Relaxed structures: BiOCl on PtSSe

In the stack, the two sheets are strained by up to about 3% to share a cell.

The stack (Bi24Cl24O24Pt15S15Se15), relaxed in r2SCAN+rVV10:
117
Lattice="10.8535 0 0 -5.4267 15.9778 0 0 0 25.2889" pbc="T T F"
S 1.81 1.071 7.036
S 5.415 1.08 7.023
S 9.055 1.082 7.021
S 0.008 4.272 7.03
S 3.612 4.267 7.028
S 7.234 4.28 7.023
S -1.805 7.474 7.031
S 1.81 7.458 7.025
S 5.423 7.47 7.027
S -3.618 10.666 7.033
S -0.003 10.662 7.026
S 3.621 10.659 7.022
S -1.818 13.858 7.033
S 1.806 13.859 7.016
S 5.434 13.86 7.03
Pt 0 0 8.235
Pt 3.617 -0.001 8.236
Pt 7.236 0.004 8.209
Pt 1.809 3.192 8.237
Pt 5.426 3.198 8.225
Pt 9.046 3.201 8.222
Pt 0.002 6.39 8.231
Pt 3.616 6.387 8.229
Pt 7.235 6.397 8.227
Pt -1.807 9.589 8.234
Pt 1.809 9.582 8.218
Pt 5.424 9.586 8.231
Pt -3.619 12.782 8.241
Pt -0.001 12.782 8.222
Pt 3.618 12.782 8.217
Se 7.239 2.124 9.532
Se 3.612 8.498 9.547
Se 1.811 11.696 9.529
Se 0.015 14.9 9.541
Se 3.604 14.899 9.537
Se -0.01 2.116 9.558
Se 3.626 2.113 9.561
Se 1.808 5.3 9.557
Se 5.434 5.315 9.551
Se 9.038 5.319 9.551
Se 0.004 8.503 9.552
Se 7.235 8.514 9.559
Se -1.803 11.705 9.562
Se 5.417 11.701 9.558
Se -3.619 14.895 9.569
Cl 1.671 1.499 12.922
Cl -1.039 4.152 12.927
Cl 4.374 4.158 12.923
Cl 1.665 6.84 12.923
Cl 7.094 6.816 12.922
Cl -1.055 9.498 12.928
Cl 4.391 9.504 12.934
Cl -3.755 12.155 12.923
Cl -1.065 14.816 12.943
Cl 7.092 1.482 12.957
Cl 1.662 12.169 12.961
Cl 4.398 14.815 12.954
Bi 4.377 1.503 14.341
Bi 9.811 1.503 14.343
Bi 1.666 4.164 14.338
Bi 7.092 4.167 14.342
Bi -1.047 6.829 14.34
Bi 4.381 6.828 14.34
Bi 1.667 9.49 14.344
Bi 7.095 9.492 14.338
Bi -1.052 12.154 14.34
Bi 4.383 12.153 14.342
Bi -3.759 14.817 14.337
Bi 1.666 14.817 14.347
O 0.314 0.173 15.629
O 3.025 0.173 15.628
O 5.737 0.171 15.63
O 8.454 0.171 15.63
O 0.311 2.835 15.627
O 3.021 2.836 15.625
O 5.735 2.836 15.627
O 8.45 2.835 15.627
O 0.308 5.498 15.624
O 3.022 5.498 15.623
O 5.735 5.497 15.624
O 8.448 5.497 15.624
O -2.401 8.159 15.625
O 0.312 8.161 15.624
O 3.026 8.161 15.625
O 5.739 8.159 15.624
O -2.405 10.823 15.627
O 0.308 10.822 15.627
O 3.024 10.823 15.628
O 5.738 10.823 15.627
O -2.406 13.485 15.628
O 0.306 13.487 15.629
O 3.023 13.486 15.63
O 5.737 13.485 15.628
Bi 1.668 1.5 16.916
Bi 7.094 1.501 16.914
Bi -1.048 4.164 16.915
Bi 4.379 4.163 16.915
Bi 1.667 6.827 16.914
Bi 7.094 6.83 16.914
Bi -1.046 9.493 16.915
Bi 4.381 9.493 16.915
Bi -3.761 12.156 16.916
Bi 1.665 12.155 16.914
Bi -1.047 14.817 16.915
Bi 4.381 14.817 16.914
Cl 4.38 1.503 18.322
Cl 9.806 1.503 18.322
Cl 1.668 4.165 18.322
Cl 7.095 4.164 18.322
Cl -1.047 6.826 18.321
Cl 4.38 6.826 18.321
Cl 1.667 9.489 18.321
Cl 7.093 9.489 18.321
Cl -1.045 12.151 18.323
Cl 4.381 12.151 18.323
Cl -3.761 14.816 18.323
Cl 1.666 14.816 18.323
